Relaxed structures: Fm-3m Al(111) on P6/mmm YGa2(11-20)

9 cells of Al(111) on 2 of YGa2(11-20), with [1-10] along [0001]; the film is strained by −1.3% and −2.6% in the plane and +1.7% along its normal. The learned potential PET-MAD placed the film on the substrate, for up to three pairs of terminations. DFT then relaxed up to 6 Å on each side of the interface, with the rest of the substrate held and the rest of the film rigid, and the same atoms of each slab alone.

The interface (Al54Ga24Y12), relaxed in r2SCAN+rVV10:
90
Lattice="-8.2213 0 0 -4.1106 -7.2119 0 0 0 38.4" pbc="T T F"
Ga -10.28 -5.949 6.826
Ga -6.169 -5.949 6.826
Ga -6.167 -1.272 6.823
Ga -2.056 -1.272 6.823
Y -8.221 -3.608 7.121
Y -4.11 -3.608 7.121
Ga -10.284 -4.843 9.086
Ga -6.174 -4.843 9.086
Ga -6.169 -2.367 9.089
Ga -2.058 -2.367 9.089
Y -8.22 0 9.097
Y -4.109 0 9.097
Ga -10.275 -6.003 11.219
Ga -6.164 -6.003 11.219
Y -8.221 -3.607 11.2
Y -4.11 -3.607 11.2
Ga -6.166 -1.207 11.22
Ga -2.055 -1.207 11.22
Y -8.232 -7.2 13.313
Y -4.116 -7.211 13.308
Ga -10.339 -4.8 13.3
Ga -6.191 -4.801 13.307
Ga -6.143 -2.403 13.312
Ga -2.021 -2.407 13.297
Ga -10.286 -5.994 15.381
Ga -6.133 -5.973 15.413
Y -8.239 -3.603 15.432
Y -4.128 -3.602 15.39
Ga -6.198 -1.23 15.416
Ga -2.115 -1.205 15.371
Y -8.235 -7.069 17.292
Y -8.245 -0.148 17.33
Ga -2.238 -2.341 17.546
Ga -10.462 -4.858 17.567
Ga -6.073 -4.875 17.652
Ga -5.995 -2.311 17.661
Al -8.317 -3.598 18.772
Al -9.877 -6.064 19.85
Al -1.654 -1.218 19.864
Al -7.164 -5.987 19.967
Al -4.398 -5.986 19.996
Al -2.947 -3.634 19.997
Al -7.152 -1.289 19.983
Al -4.403 -1.285 19.972
Al -5.742 -3.637 20.079
Al -8.541 -5.282 22.277
Al -5.802 -5.298 22.321
Al -3.03 -5.282 22.296
Al -7.17 -2.897 22.308
Al -1.658 -2.874 22.264
Al -5.787 -0.48 22.271
Al -3.05 -0.475 22.313
Al -0.318 -0.485 22.319
Al -4.402 -2.88 22.365
Al -11.327 -6.918 24.642
Al -8.587 -6.918 24.642
Al -5.846 -6.918 24.642
Al -9.957 -4.514 24.642
Al -7.217 -4.514 24.642
Al -4.476 -4.514 24.642
Al -8.587 -2.11 24.642
Al -5.846 -2.11 24.642
Al -3.106 -2.11 24.642
Al -9.957 -6.117 26.978
Al -7.217 -6.117 26.978
Al -4.476 -6.117 26.978
Al -8.587 -3.712 26.978
Al -5.846 -3.712 26.978
Al -3.106 -3.712 26.978
Al -7.217 -1.309 26.978
Al -4.476 -1.309 26.978
Al -1.736 -1.309 26.978
Al -8.583 -5.307 29.311
Al -5.842 -5.307 29.311
Al -3.102 -5.307 29.311
Al -7.213 -2.903 29.311
Al -4.472 -2.903 29.311
Al -1.732 -2.903 29.311
Al -5.842 -0.499 29.311
Al -3.102 -0.499 29.311
Al -0.361 -0.499 29.311
Al -11.325 -6.901 31.659
Al -8.584 -6.901 31.659
Al -5.844 -6.901 31.659
Al -9.954 -4.497 31.659
Al -7.214 -4.497 31.659
Al -4.473 -4.497 31.659
Al -8.584 -2.093 31.659
Al -5.844 -2.093 31.659
Al -3.103 -2.093 31.659

The strained slab of Fm-3m Al(111) alone (Al54), relaxed in r2SCAN+rVV10:
54
Lattice="-8.2213 0 0 -4.1106 -7.2119 0 0 0 25.6" pbc="T T F"
Al -9.832 -6.002 6.922
Al -7.091 -6.002 6.922
Al -4.351 -6.002 6.922
Al -8.461 -3.598 6.922
Al -5.721 -3.598 6.922
Al -2.98 -3.598 6.922
Al -7.091 -1.194 6.922
Al -4.351 -1.194 6.922
Al -1.61 -1.194 6.922
Al -8.508 -5.219 9.298
Al -5.768 -5.219 9.298
Al -3.027 -5.219 9.298
Al -7.138 -2.815 9.298
Al -4.397 -2.815 9.298
Al -1.657 -2.815 9.298
Al -5.768 -0.411 9.298
Al -3.027 -0.411 9.298
Al -0.287 -0.411 9.298
Al -11.298 -6.844 11.632
Al -8.557 -6.844 11.632
Al -5.817 -6.844 11.632
Al -9.927 -4.44 11.632
Al -7.187 -4.44 11.632
Al -4.447 -4.44 11.632
Al -8.557 -2.036 11.632
Al -5.817 -2.036 11.632
Al -3.076 -2.036 11.632
Al -9.927 -6.043 13.968
Al -7.187 -6.043 13.968
Al -4.447 -6.043 13.968
Al -8.557 -3.639 13.968
Al -5.817 -3.639 13.968
Al -3.076 -3.639 13.968
Al -7.187 -1.235 13.968
Al -4.447 -1.235 13.968
Al -1.706 -1.235 13.968
Al -8.553 -5.234 16.301
Al -5.813 -5.234 16.301
Al -3.072 -5.234 16.301
Al -7.183 -2.83 16.301
Al -4.442 -2.83 16.301
Al -1.702 -2.83 16.301
Al -5.813 -0.426 16.301
Al -3.072 -0.426 16.301
Al -0.332 -0.426 16.301
Al -11.295 -6.827 18.649
Al -8.555 -6.827 18.649
Al -5.814 -6.827 18.649
Al -9.925 -4.423 18.649
Al -7.184 -4.423 18.649
Al -4.444 -4.423 18.649
Al -8.555 -2.019 18.649
Al -5.814 -2.019 18.649
Al -3.074 -2.019 18.649
